Relaxed crystal structures

KNaMnO2 (Cccm), relaxed in r2SCAN:
{"group": "Cccm", "cell": {"a": 9.21, "b": 9.652, "c": 6.854}, "sites": [["K", "4a", 0, 0, 0.25], ["K", "4e", 0.25, 0.25, 0], ["Na", "8g", 0.352, 0, 0.25], ["Mn", "8l", 0.1091, 0.7326, 0], ["O", "8h", 0, 0.3013, 0.25], ["O", "8l", 0.2214, 0.9132, 0]]}

K3Mn2AuO4 (P4/mmm), relaxed in r2SCAN:
{"group": "P4/mmm", "cell": {"a": 3.773, "c": 11.833}, "sites": [["K", "1c", 0.5, 0.5, 0], ["K", "2h", 0.5, 0.5, 0.3325], ["Au", "1b", 0, 0, 0.5], ["Mn", "2g", 0, 0, 0.1712], ["O", "4i", 0, 0.5, 0.1701]]}

Na3ZnMnO5 (P21), relaxed in r2SCAN:
{"group": "P2_1", "cell": {"a": 9.366, "b": 5.565, "c": 5.561, "beta": 107.31}, "sites": [["Na", "2a", -0.0095, 0.99, 0.188], ["Na", "2a", 0.4137, 0.9886, 0.3873], ["Na", "2a", 0.2068, 0.9894, 0.7805], ["Zn", "2a", 0.5907, 0.0061, 0.9937], ["Mn", "2a", 0.7968, -0.0003, 0.5872], ["O", "2a", 0.0384, 0.3967, 0.2244], ["O", "2a", 0.3495, 0.3949, 0.3176], ["O", "2a", 0.7987, 0.3002, 0.5918], ["O", "2a", 0.2243, 0.4019, 0.7138], ["O", "2a", 0.5802, 0.3434, 0.9823]]}

Cs3Mn2AuO4 (Pmna), relaxed in r2SCAN:
{"group": "Pmna", "cell": {"a": 5.327, "b": 13.995, "c": 8.029}, "sites": [["Cs", "2a", 0, 0, 0], ["Cs", "4h", 0, 0.337, 0.5486], ["Au", "2d", 0, 0.5, 0], ["Mn", "4g", 0.25, 0.1792, 0.25], ["O", "4h", 0, 0.14, 0.3975], ["O", "4h", 0, 0.2118, 0.0976]]}

Na3MgMnO5 (Cm), relaxed in r2SCAN:
{"group": "Im", "cell": {"a": 7.111, "b": 4.262, "c": 7.216, "beta": 94.37}, "sites": [["Mn", "2a", 0, 0, 0], ["Mg", "2a", 0.2327, 0, 0.3558], ["Na", "2a", 0.619, 0, 0.1998], ["Na", "2a", 0.8108, 0, 0.5758], ["Na", "2a", 0.4168, 0, 0.803], ["O", "2a", 0.4839, 0, 0.4918], ["O", "2a", 0.2686, 0, 0.0876], ["O", "2a", 0.9644, 0, 0.2524], ["O", "2a", 0.7491, 0, 0.9212], ["O", "2a", 0.0892, 0, 0.7792]]}

Na3ZnMnO5 (P1), relaxed in PBEsol:
{"group": "P1", "cell": {"a": 5.437, "b": 6.323, "c": 4.908, "alpha": 67.4, "beta": 63.44, "gamma": 74.71}, "sites": [["Mn", "1a", 0, 0, 0], ["Zn", "1a", 0.5999, 0.205, 0.5764], ["Na", "1a", 0.4062, 0.8102, 0.3831], ["Na", "1a", 0.198, 0.39, 0.2056], ["Na", "1a", 0.8034, 0.5921, 0.8035], ["O", "1a", 0.2793, 0.0875, -0.0142], ["O", "1a", 0.7642, 0.9419, 0.3889], ["O", "1a", 0.0892, 0.7606, 0.8978], ["O", "1a", 0.8738, 0.2165, 0.74], ["O", "1a", 0.5112, 0.4772, 0.3089]]}

Na3CaMnO5 (P1), relaxed in r2SCAN:
{"group": "P1", "cell": {"a": 5.564, "b": 5.55, "c": 4.778, "alpha": 64.35, "beta": 64.93, "gamma": 81.02}, "sites": [["Mn", "1a", 0, 0, 0.07], ["Ca", "1a", 0.5988, 0.2035, 0.6143], ["Na", "1a", 0.389, 0.8113, 0.4183], ["Na", "1a", 0.2079, 0.4111, 0.1983], ["Na", "1a", 0.8099, 0.6034, 0.8045], ["O", "1a", -0.004, 0.0084, 0.4226], ["O", "1a", 0.3311, 0.8393, 0.9397], ["O", "1a", 0.6629, 0.1804, 0.0991], ["O", "1a", 0.161, 0.311, 0.7368], ["O", "1a", 0.8336, 0.6921, 0.2187]]}

Na3BaMnO5 (P1), relaxed in r2SCAN:
{"group": "P1", "cell": {"a": 5.704, "b": 5.82, "c": 5.466, "alpha": 62.37, "beta": 61.44, "gamma": 72.61}, "sites": [["Mn", "1a", 0, 0, 0.07], ["Ba", "1a", 0.6088, 0.2208, 0.6608], ["Na", "1a", 0.4043, 0.8715, 0.4593], ["Na", "1a", 0.2235, 0.4284, 0.2313], ["Na", "1a", 0.8022, 0.6025, 0.8551], ["O", "1a", 0.0429, 0.0062, 0.3562], ["O", "1a", 0.359, 0.8207, 0.9281], ["O", "1a", 0.6563, 0.1987, 0.1646], ["O", "1a", 0.1028, 0.2605, 0.7254], ["O", "1a", 0.8528, 0.7345, 0.1609]]}

Na3SrMnO5 (P1), relaxed in r2SCAN:
{"group": "P1", "cell": {"a": 5.639, "b": 5.655, "c": 5.041, "alpha": 62.8, "beta": 64.95, "gamma": 79.05}, "sites": [["Mn", "1a", 0, 0, 0.07], ["Sr", "1a", 0.6074, 0.2201, 0.6182], ["Na", "1a", 0.3973, 0.8317, 0.4102], ["Na", "1a", 0.2118, 0.4115, 0.2073], ["Na", "1a", 0.8139, 0.6091, 0.8119], ["O", "1a", 0.0096, 0.0055, 0.3994], ["O", "1a", 0.3294, 0.8346, 0.9517], ["O", "1a", 0.6584, 0.1895, 0.1162], ["O", "1a", 0.1363, 0.2974, 0.7294], ["O", "1a", 0.8373, 0.708, 0.1943]]}
